Relaxed point defects in SnV4O12 (C2)

Each is one defect in a periodic cell, named by the atoms that it adds and removes. Nearby atoms may have rearranged, and its site needn't be the most stable one. Unless it was free, the lattice is the bulk crystal's, which may come from another functional.

Sn in place of one O atom (O47Sn5V16, charge +4), loosely relaxed in r2SCAN:
68
Lattice="-10.2138 0 -0.0907 -2.0544 8.9013 5.4949 2.0544 8.9013 -5.4949" pbc="T T T"
O -1.818 8.124 -4.454
O -5.006 8.527 -3.817
O -7.682 9.025 -3.639
O -7.419 6.377 -3.02
O -2.303 10.411 -2.971
V -7.161 4.803 -2.909
V -1.836 8.886 -2.806
V -6.263 9.155 -2.783
V -1.298 13.107 -2.822
V -6.688 12.502 -2.683
V -1.049 4.502 -2.639
O -6.013 10.879 -2.568
O -0.631 6.032 -2.427
O -5.674 4.597 -2.108
O -0.365 8.887 -1.928
O -5.594 13.506 -1.926
O -8.391 4.08 -1.757
O -8.197 12.599 -1.808
O -3.002 8.077 -1.665
O -6.27 8.417 -1.219
O -1.233 12.486 -1.148
O -1.092 3.672 -1.001
O -8.981 1.58 -0.453
O -3.783 2.88 -0.535
O -8.589 16.476 -0.399
V -8.323 3.137 -0.31
O -3.568 5.705 -0.318
O -8.75 7.437 -0.271
O -3.806 11.795 -0.257
O -3.493 14.625 -0.319
Sn -5.154 4.377 -0.179
O -8.806 10.368 -0.204
V -3.017 7.281 -0.142
V -8.254 11.962 -0.099
V -2.905 16.203 -0.148
V -2.182 2.744 -0.027
O -6.696 2.996 0.046
Sn -10.222 8.892 -0.049
O -1.648 1.12 0.073
V -7.109 7.496 0.078
V -2.163 11.739 0.142
Sn -5.062 13.384 0.12
V -6.962 16.541 0.128
O -6.482 5.942 0.221
O -6.62 12.036 0.297
O -6.39 14.98 0.316
O -1.256 16.178 0.252
O -1.596 10.145 0.377
O -1.4 7.359 0.542
O -9.199 12.99 0.898
O -4.062 8.13 0.968
O -9.02 3.991 1.143
O -2.176 3.418 1.604
O -7.033 8.389 1.583
O -2.01 12.665 1.607
O -4.815 4.219 1.827
O -9.744 8.747 1.97
O -4.629 13.393 2.072
Sn -11.1 6.768 2.642
V -3.888 8.819 2.624
O -4.104 10.401 2.599
O -2.84 5.796 2.735
V -8.212 9.159 2.705
O -8.057 10.749 2.66
O -2.281 8.479 3.372
O -5.038 8.114 3.777
O -8.141 8.497 4.4
Sn -2.051 8.859 5.419

Sn in place of one O atom (O47Sn5V16, charge +6), loosely relaxed in r2SCAN:
68
Lattice="-10.2138 0 -0.0907 -2.0544 8.9013 5.4949 2.0544 8.9013 -5.4949" pbc="T T T"
O -1.797 8.14 -4.429
O -5.206 8.144 -3.982
O -7.85 8.856 -3.669
O -2.339 10.524 -3.168
O -7.336 6.282 -3.12
V -7.111 4.706 -2.871
V -6.39 8.813 -2.857
V -1.87 9.032 -2.856
V -0.979 13.224 -2.786
V -6.613 12.169 -2.668
V -1.006 4.721 -2.63
O -5.994 10.495 -2.636
O -0.653 6.235 -2.251
O -5.66 4.555 -2.018
O -0.412 9.122 -1.94
O -5.462 13.127 -1.948
O -8.318 4.013 -1.663
O -3.078 8.302 -1.682
O -8.052 12.312 -1.702
O -6.351 8.154 -1.246
O -1.074 12.568 -1.163
O -1.098 3.759 -1.061
O -8.768 16.403 -0.886
O -3.753 3.019 -0.46
O -3.642 14.729 -0.475
O -8.865 1.431 -0.432
V -8.233 3.019 -0.255
O -3.734 5.952 -0.345
O -8.869 7.332 -0.232
V -3.154 7.5 -0.181
V -3.029 16.279 -0.242
Sn -5.155 4.423 -0.061
Sn -10.184 8.93 -0.114
O -3.576 11.828 -0.141
V -7.175 16.262 -0.054
O -1.709 1.188 -0.008
V -2.14 2.838 -0.05
O -8.56 10.133 -0.005
V -8.071 11.769 0.029
O -1.345 16.212 0.016
V -7.218 7.368 0.095
Sn -4.994 13.3 0.096
O -6.606 14.713 0.073
O -6.614 2.96 0.184
V -1.938 11.912 0.243
O -6.628 5.818 0.333
O -6.453 11.889 0.451
O -1.509 7.563 0.606
O -1.314 10.355 0.569
O -4.139 8.359 0.964
O -9.088 12.755 0.997
O -9.034 3.747 1.196
O -2.029 3.398 1.636
O -7.042 8.299 1.592
O -1.879 12.962 1.634
O -4.494 4.519 1.909
O -9.805 8.558 2.047
O -4.548 13.649 2.011
O -4.523 10.675 2.537
V -4.211 9.119 2.593
Sn -1.197 7.485 2.666
O -2.213 5.835 2.833
V -8.173 8.984 2.764
O -8.011 10.56 2.856
O -2.518 8.857 3.291
O -5.271 8.32 3.743
O -8.174 8.235 4.404
Sn -2.15 8.915 5.401

Sn in place of one O atom (O47Sn5V16, charge +3, atomic moments summing to 0.9 μB), loosely relaxed in r2SCAN:
68
Lattice="-10.2138 0 -0.0907 -2.0544 8.9013 5.4949 2.0544 8.9013 -5.4949" pbc="T T T"
O -1.807 8.14 -4.445
O -5.045 8.535 -3.865
O -7.748 9.073 -3.677
O -7.383 6.404 -3.048
O -2.301 10.422 -2.964
V -7.134 4.824 -2.922
V -1.841 8.894 -2.797
V -6.331 9.138 -2.772
V -1.285 13.101 -2.822
V -1.039 4.518 -2.652
V -6.667 12.508 -2.706
O -6.079 10.872 -2.55
O -0.629 6.053 -2.445
O -5.644 4.619 -2.12
O -0.376 8.893 -1.916
O -5.57 13.505 -1.907
O -8.369 4.11 -1.778
O -8.188 12.591 -1.758
O -3.011 8.078 -1.666
O -6.261 8.414 -1.161
O -1.235 12.479 -1.149
O -1.091 3.692 -1.016
O -8.968 1.573 -0.549
O -3.779 2.889 -0.541
O -8.613 16.457 -0.447
V -8.319 3.13 -0.344
O -3.557 5.699 -0.314
O -8.75 7.433 -0.255
O -3.49 14.624 -0.293
Sn -5.161 4.38 -0.182
O -8.798 10.352 -0.166
O -3.799 11.791 -0.237
V -3.014 7.279 -0.142
V -8.236 11.954 -0.093
V -2.909 16.204 -0.144
O -1.647 1.132 0.029
V -2.175 2.756 -0.041
O -6.686 2.995 0.025
Sn -10.208 8.889 -0.037
V -7.1 7.498 0.093
V -2.158 11.736 0.148
Sn -5.084 13.38 0.109
V -6.986 16.529 0.141
O -6.463 5.941 0.236
O -1.261 16.186 0.24
O -1.594 10.141 0.38
O -6.613 12.027 0.359
O -6.384 14.977 0.363
O -1.4 7.357 0.53
O -9.196 12.992 0.905
O -4.057 8.121 0.975
O -9.04 3.943 1.08
O -2.164 3.411 1.597
O -7.038 8.389 1.61
O -1.995 12.666 1.61
O -4.799 4.218 1.824
O -9.775 8.736 1.993
O -4.614 13.391 2.064
V -3.896 8.812 2.628
O -4.114 10.394 2.596
O -2.828 5.786 2.746
Sn -11.07 6.773 2.667
V -8.226 9.151 2.722
O -8.073 10.744 2.706
O -2.292 8.471 3.362
O -5.05 8.101 3.774
O -8.149 8.472 4.386
Sn -2.037 8.869 5.414

Sn in place of one O atom (O47Sn5V16, charge +1, atomic moments summing to 0.9 μB), loosely relaxed in r2SCAN:
68
Lattice="-10.2138 0 -0.0907 -2.0544 8.9013 5.4949 2.0544 8.9013 -5.4949" pbc="T T T"
O -1.946 8.143 -4.505
O -4.931 8.232 -3.919
O -7.722 8.875 -3.524
O -7.516 5.939 -3.179
O -2.557 10.417 -3.175
V -2.011 8.947 -2.894
Sn -9.1 10.505 -2.918
V -6.101 8.883 -2.759
V -1.204 4.611 -2.736
V -1.101 13.367 -2.726
O -0.973 6.194 -2.541
O -5.795 10.43 -2.494
O -0.4 9.187 -2.213
O -5.625 4.515 -1.986
O -5.585 13.385 -1.998
O -3.102 8.212 -1.676
O -8.262 3.764 -1.644
O -8.317 13.159 -1.626
O -6.094 8.075 -1.187
O -1.064 3.779 -1.141
O -1.092 12.508 -1.118
O -8.684 7.507 -0.385
V -8.36 11.872 -0.407
O -8.72 16.266 -0.373
O -8.693 1.3 -0.277
O -3.775 2.903 -0.335
O -3.497 5.775 -0.268
O -3.75 11.776 -0.308
O -3.624 14.605 -0.332
V -3.04 16.185 -0.181
V -8.192 2.918 -0.113
V -2.919 7.384 -0.136
Sn -10.174 17.668 -0.121
V -2.112 2.907 -0.035
Sn -5.102 4.424 -0.023
O -6.755 11.733 0.003
Sn -5.163 13.205 -0.037
V -7.093 7.406 0.106
Sn -10.08 9.119 0.085
V -7.088 16.214 0.07
O -1.283 7.561 0.248
V -2.12 11.866 0.16
O -6.578 2.986 0.319
O -6.616 14.611 0.333
O -1.405 16.235 0.265
O -6.585 5.806 0.369
O -1.608 10.304 0.484
O -1.314 1.321 0.638
O -3.909 8.22 1.028
O -9.191 12.413 1.018
O -9.176 3.678 1.148
O -6.976 8.433 1.526
O -2.04 12.856 1.605
O -2.016 3.499 1.732
O -4.748 13.269 1.933
O -4.65 4.439 1.952
O -9.656 9.052 2.097
O -9.228 6.272 2.277
V -9.096 4.714 2.64
O -4.481 10.496 2.554
V -9.149 13.329 2.636
V -4.004 8.969 2.672
V -8.116 9.006 2.822
O -2.69 6 2.911
O -7.727 10.522 3.16
O -2.525 8.982 3.542
O -5.156 8.138 3.786
O -8.132 8.045 4.386

Sn in place of one O atom (O47Sn5V16, charge +5, atomic moments summing to 0.8 μB), loosely relaxed in r2SCAN:
68
Lattice="-10.2138 0 -0.0907 -2.0544 8.9013 5.4949 2.0544 8.9013 -5.4949" pbc="T T T"
O -1.782 8.129 -4.455
O -5.104 8.368 -3.901
O -7.759 8.965 -3.671
O -7.345 6.356 -3.09
O -2.29 10.431 -3.031
V -7.127 4.779 -2.891
V -1.813 8.919 -2.825
V -6.323 9.026 -2.828
V -1.168 13.175 -2.792
V -6.68 12.373 -2.684
V -1.031 4.587 -2.647
O -6.01 10.736 -2.618
O -0.622 6.113 -2.389
O -5.663 4.586 -2.056
O -0.349 8.954 -1.926
O -5.568 13.366 -1.94
O -8.154 12.472 -1.758
O -8.359 4.096 -1.71
O -2.998 8.123 -1.681
O -6.322 8.331 -1.241
O -1.151 12.512 -1.152
O -1.101 3.713 -1.03
O -8.664 16.434 -0.663
O -8.925 1.542 -0.457
O -3.778 2.932 -0.488
O -3.536 14.65 -0.374
V -8.302 3.122 -0.285
O -3.605 5.776 -0.317
V -3.059 7.345 -0.16
O -8.788 7.378 -0.225
O -3.718 11.798 -0.237
V -2.936 16.219 -0.194
Sn -5.154 4.398 -0.116
Sn -10.201 8.892 -0.061
O -8.695 10.258 -0.081
O -1.667 1.162 0.033
V -2.167 2.797 -0.031
V -8.179 11.875 -0.039
V -7.051 16.409 0.049
O -6.684 3.019 0.135
V -7.141 7.468 0.096
Sn -5.037 13.34 0.103
O -1.269 16.196 0.14
V -2.08 11.792 0.168
O -6.503 14.851 0.237
O -6.499 5.931 0.291
O -1.501 10.208 0.437
O -6.551 11.961 0.363
O -1.437 7.426 0.596
O -4.099 8.205 0.94
O -9.145 12.888 0.951
O -9.068 3.911 1.163
O -2.111 3.453 1.617
O -7.033 8.412 1.582
O -1.969 12.755 1.611
O -4.692 4.334 1.889
O -9.795 8.648 2.035
O -4.599 13.493 2.045
O -4.327 10.491 2.547
V -4.032 8.928 2.586
Sn -1.029 7.128 2.723
V -8.205 9.081 2.748
O -2.654 5.878 2.8
O -8.091 10.668 2.81
O -2.365 8.653 3.304
O -5.119 8.165 3.744
O -8.117 8.335 4.397
Sn -2.085 8.902 5.389

Sn in place of one O atom (O47Sn5V16, charge -1, atomic moments summing to 2.7 μB), loosely relaxed in r2SCAN:
68
Lattice="-10.2138 0 -0.0907 -2.0544 8.9013 5.4949 2.0544 8.9013 -5.4949" pbc="T T T"
O -2.057 8.206 -4.571
O -4.97 8.19 -3.917
O -7.738 8.881 -3.519
O -2.72 10.432 -3.146
O -7.368 6.076 -3.01
V -2.098 8.977 -2.935
Sn -9.067 10.549 -2.857
V -7.056 4.51 -2.779
V -1.21 4.643 -2.789
V -6.121 8.867 -2.747
V -1.043 13.393 -2.677
O -1.026 6.241 -2.61
O -5.777 10.414 -2.538
O -0.47 9.238 -2.422
O -5.51 13.555 -2.056
O -5.556 4.418 -1.941
O -8.283 13.325 -1.794
O -3.115 8.165 -1.672
O -8.243 3.804 -1.595
O -1.07 3.821 -1.194
O -6.085 8.115 -1.145
O -0.982 12.456 -1.107
O -8.638 7.335 -0.45
O -3.683 11.823 -0.392
V -8.331 12.147 -0.394
O -8.677 1.268 -0.313
O -3.739 2.834 -0.266
O -3.473 5.684 -0.282
O -3.652 14.626 -0.281
O -8.817 16.224 -0.341
V -2.926 7.307 -0.153
V -3.102 16.215 -0.172
V -8.178 2.894 -0.101
O -6.665 11.743 -0.111
Sn -5.199 13.16 -0.094
Sn -10.197 17.694 -0.106
V -2.071 2.969 -0.017
Sn -5.082 4.354 0.022
V -7.084 7.345 0.099
Sn -10.093 9.026 0.104
V -7.176 16.14 0.097
V -2.086 11.868 0.159
O -1.312 7.443 0.286
O -1.475 16.308 0.305
O -6.565 2.947 0.365
O -6.507 5.764 0.381
O -6.691 14.554 0.391
O -1.66 10.3 0.538
O -1.261 1.403 0.635
O -3.913 8.105 1.048
O -9.169 3.622 1.14
O -9.148 12.578 1.142
O -7.008 8.358 1.54
O -2.012 12.892 1.59
O -1.972 3.598 1.729
O -4.739 13.239 1.9
O -4.593 4.436 1.997
O -9.203 6.343 2.081
O -9.688 9.1 2.156
O -4.532 10.433 2.431
V -9.037 4.808 2.564
V -4.031 8.927 2.647
V -8.149 8.907 2.847
O -2.692 6.039 3.02
O -7.665 10.362 3.31
O -2.577 9.018 3.559
O -5.193 8.118 3.764
O -8.208 7.882 4.373

Sn in place of one V atom (O48Sn5V15, charge -3), loosely relaxed in r2SCAN:
68
Lattice="-10.2138 0 -0.0907 -2.0544 8.9013 5.4949 2.0544 8.9013 -5.4949" pbc="T T T"
Sn -8.174 8.838 -5.393
O -2.13 8.292 -4.488
O -5.045 8.17 -3.914
O -7.68 8.913 -3.448
O -2.567 10.635 -3.051
O -7.515 5.979 -3.029
V -2.154 9.093 -2.861
V -1.213 4.598 -2.764
O -1.034 6.2 -2.636
V -6.171 8.787 -2.594
O -5.697 10.284 -2.24
O -5.565 4.358 -2.087
O -0.63 9.06 -2.109
O -5.214 13.43 -2.001
O -8.252 3.599 -1.786
O -8.211 13.127 -1.788
O -3.268 8.346 -1.649
O -1.157 12.66 -1.153
O -1.174 3.84 -1.133
O -6.241 7.818 -1.121
O -8.904 10.505 -0.831
O -8.833 7.557 -0.732
O -8.653 1.169 -0.362
O -3.654 5.838 -0.362
V -8.243 12.017 -0.43
V -8.135 2.791 -0.224
O -3.672 2.948 -0.242
V -3.061 7.423 -0.168
Sn 0.024 8.972 -0.179
O -3.689 11.763 -0.24
O -8.944 16.152 -0.232
Sn -5.166 4.395 -0.081
O -3.605 14.646 -0.11
Sn -5.161 13.214 -0.041
V -3.119 16.26 -0.016
O -6.642 11.804 0.102
V -2.057 11.885 0.129
V -7.277 16.151 0.102
V -2.033 3.015 0.151
V -7.415 7.204 0.189
O -1.403 7.455 0.171
O -6.525 2.855 0.298
O -6.817 5.558 0.268
O -1.465 10.311 0.322
O -6.712 14.561 0.343
O -1.39 1.457 0.416
O -1.519 16.379 0.514
O -9.145 3.597 0.93
O -9.16 12.626 0.94
O -3.893 8.227 1.135
O -6.904 8.451 1.393
O -1.957 3.97 1.627
O -2.007 12.803 1.632
O -8.663 6.731 1.731
O -9.654 9.231 1.672
O -4.659 4.619 1.892
O -4.766 13.206 1.956
Sn -8.83 4.905 2.414
V -8.247 8.753 2.573
V -9.141 13.338 2.602
O -4.453 10.434 2.672
V -3.198 4.653 2.759
V -4.011 8.896 2.804
O -2.823 6.197 3.044
O -7.745 10.128 3.247
O -2.56 8.889 3.705
O -5.207 8.061 3.873
O -8.503 7.831 4.21

Sn in place of one V atom (O48Sn5V15, charge -1), loosely relaxed in r2SCAN:
68
Lattice="-10.2138 0 -0.0907 -2.0544 8.9013 5.4949 2.0544 8.9013 -5.4949" pbc="T T T"
O -2.008 8.181 -4.489
O -5.106 8.346 -3.897
O -7.8 8.88 -3.594
O -2.421 10.555 -3.079
O -7.396 6.104 -3.017
V -2.05 9.007 -2.874
V -7.101 4.527 -2.843
V -0.944 4.62 -2.666
V -6.339 8.931 -2.709
O -0.463 6.124 -2.396
O -6.031 10.475 -2.379
O -0.565 8.936 -2.054
O -5.585 4.366 -2.04
O -5.486 13.285 -1.937
O -3.224 8.279 -1.711
O -8.224 12.823 -1.726
O -8.281 3.827 -1.636
O -1.06 3.763 -1.061
O -6.253 8.025 -1.141
O -1.066 12.793 -1.122
O -8.598 9.899 -0.555
O -3.615 14.741 -0.453
O -8.784 1.353 -0.363
O -3.668 2.946 -0.375
O -3.751 5.862 -0.35
O -8.895 7.197 -0.415
O -8.791 16.277 -0.355
O -3.537 11.905 -0.263
V -3.148 7.436 -0.179
V -3.082 16.319 -0.213
V -8.183 2.933 -0.145
Sn -5.139 4.344 -0.076
Sn 0.003 8.794 -0.106
Sn -8.042 11.685 -0.103
V -7.272 7.229 0.032
Sn -5.044 13.314 0.04
Sn -0.013 17.727 0.007
V -2.044 2.915 0.085
V -1.912 11.922 0.132
V -7.159 16.358 0.079
O -6.536 2.86 0.238
O -1.509 7.417 0.197
O -1.458 16.283 0.246
O -1.518 1.315 0.292
O -6.696 5.65 0.256
O -1.346 10.33 0.264
O -6.497 14.818 0.278
O -6.251 11.863 0.568
O -4.012 8.358 1.022
O -9.071 3.751 1.089
O -9.277 12.635 1.09
O -1.989 3.776 1.6
O -7.172 8.06 1.566
O -1.853 12.769 1.666
O -9.861 8.783 1.82
O -4.642 4.447 1.891
O -4.464 13.627 1.971
O -9.273 6.161 2.546
V -8.369 8.894 2.628
O -7.946 10.451 2.584
O -4.267 10.651 2.578
V -9.027 4.571 2.732
V -3.152 4.592 2.711
V -3.968 9.076 2.681
O -2.795 6.157 2.779
O -2.492 8.902 3.52
O -5.187 8.328 3.783
O -8.341 8.363 4.366

Sn in place of one V atom (O48Sn5V15, charge -2, atomic moments summing to 0.9 μB), loosely relaxed in r2SCAN:
68
Lattice="-10.2138 0 -0.0907 -2.0544 8.9013 5.4949 2.0544 8.9013 -5.4949" pbc="T T T"
Sn -8.177 8.826 -5.395
O -2.125 8.303 -4.488
O -5.047 8.158 -3.908
O -7.694 8.883 -3.453
O -7.516 5.965 -3.02
O -2.567 10.638 -3.041
V -2.164 9.096 -2.856
V -1.218 4.573 -2.753
O -1.011 6.167 -2.631
V -6.185 8.774 -2.599
O -5.724 10.278 -2.26
O -5.561 4.373 -2.069
O -0.648 9.056 -2.093
O -5.174 13.404 -2.007
O -8.209 3.574 -1.793
O -8.163 13.112 -1.826
O -3.28 8.35 -1.647
O -1.139 3.838 -1.109
O -6.24 7.805 -1.12
O -1.16 12.696 -1.127
O -8.913 10.521 -0.819
O -8.846 7.557 -0.716
V -8.221 12.024 -0.452
O -3.664 5.848 -0.362
O -8.668 1.186 -0.338
O -3.667 2.979 -0.261
V -8.118 2.792 -0.222
V -3.083 7.435 -0.162
Sn 0.023 8.97 -0.169
O -3.69 11.776 -0.245
O -8.933 16.155 -0.242
Sn -5.17 4.415 -0.068
O -3.629 14.658 -0.1
Sn -5.16 13.218 -0.048
V -3.13 16.267 -0.019
V -2.032 3.006 0.143
O -6.629 11.788 0.075
V -2.06 11.885 0.13
V -7.27 16.153 0.1
V -7.413 7.212 0.182
O -1.429 7.474 0.168
O -6.502 2.836 0.26
O -6.804 5.549 0.319
O -1.484 10.311 0.306
O -6.697 14.558 0.325
O -1.418 1.444 0.41
O -1.528 16.367 0.497
O -9.125 3.622 0.921
O -9.12 12.66 0.914
O -3.916 8.239 1.133
O -6.946 8.459 1.397
O -1.961 3.941 1.624
O -2.014 12.78 1.646
O -9.687 9.229 1.679
O -8.709 6.72 1.769
O -4.64 4.577 1.905
O -4.756 13.197 1.947
Sn -8.776 4.9 2.404
V -8.275 8.772 2.582
V -9.117 13.332 2.594
O -4.451 10.447 2.69
V -3.178 4.641 2.763
V -4.014 8.907 2.808
O -2.821 6.193 3.004
O -7.775 10.163 3.221
O -2.563 8.885 3.706
O -5.211 8.069 3.877
O -8.487 7.872 4.236
